Computed properties of Ba4NiAsO8 (Cmmm)

This crystal was modelled from Ba4NiSbO8 (Cmmm; itself a constructed crystal) by replacing Sb by As.

The geometry is from r2SCAN (VASP, 520 eV cutoff) under symmetry constraints. Single-point runs followed with the hybrid HSE06 (VASP). Values from PBEsol (VASP) and the machine-learned potential SevenNet-0 follow a separate relaxation.

Computing times, on virtual CPUs of a shared Intel Xeon server
Method | k-points | One run
r2SCAN (VASP) | 6×6×5 | not given
PBEsol (VASP) | 6×6×5 | not given
HSE06 (VASP) | 3×3×3 | not given
SevenNet-0 | n/a | under 1 s on 1 CPU
PBEsol+DMFT (w2dynamics) | 6×6×6 | 20 min on 8 CPUs
One run is the wall time to compute the 14-atom cell from scratch, at fixed geometry with those k-points, plus any analysis of its bands, orbitals and charges, which differs between methods. DMFT's k-points and times are for primitive cells, which can have fewer atoms, and one run covers its bands and all the iterations of its loop.

The density of states is a broadened average over interpolated bands, and can be 20% or more from the value at the Fermi level itself. The spins were started parallel, and another order may lie lower.

data_Ba4NiAsO8
_symmetry_space_group_name_H-M 'Cmmm'
_symmetry_Int_Tables_number 65
_cell_length_a 5.653
_cell_length_b 12.974
_cell_length_c 5.656
_cell_angle_alpha 90
_cell_angle_beta 90
_cell_angle_gamma 90
loop_
_atom_site_label
_atom_site_fract_x
_atom_site_fract_y
_atom_site_fract_z
O1 0 0.1473 0
O2 0 0.3572 0.5
O3 0.2632 0 0.2642
Ni1 0 0 0
As1 0 0.5 0.5
Ba1 0 0.3564 0
Ba2 0 0.1425 0.5

Property | Method and value
Band gap (eV) | r2SCAN gives 0.38, HSE06 gives 1.46, PBEsol gives 0.00
Formation energy (eV/atom) | r2SCAN gives −2.359, PBEsol gives −2.197
Spin moment per atom (μB) | r2SCAN gives 0.07, HSE06 gives 0.07, PBEsol gives 0.07
Volume per atom (Å³) | r2SCAN gives 14.81, PBEsol gives 14.48, SevenNet-0 gives 15.76
Bulk modulus (GPa) | SevenNet-0 gives 79
Density of states within 0.4 eV of E_F (states/eV per atom) | PBEsol gives 0.27

In r2SCAN the valence edge is mainly O p and Ni d; the conduction edge is mainly O p and Ni d. Dynamical mean-field theory (PBEsol+DMFT in w2dynamics; U = 8.9 eV and J = 0.93 eV on Ni d; a static U of 2 eV on As p and 8 eV on O p) describes the paramagnet at 600 K. Such results depend on U and J, and a gap is typically 0.6 eV off. The paramagnet is an insulator, whose states are 62% Ni d just below the gap and 37% just above. It has a gap of about 0.5 eV and unscreened d moments of up to 1.1 μB.

At 0 K, SevenNet-0 finds no imaginary vibration in a supercell of 28 atoms.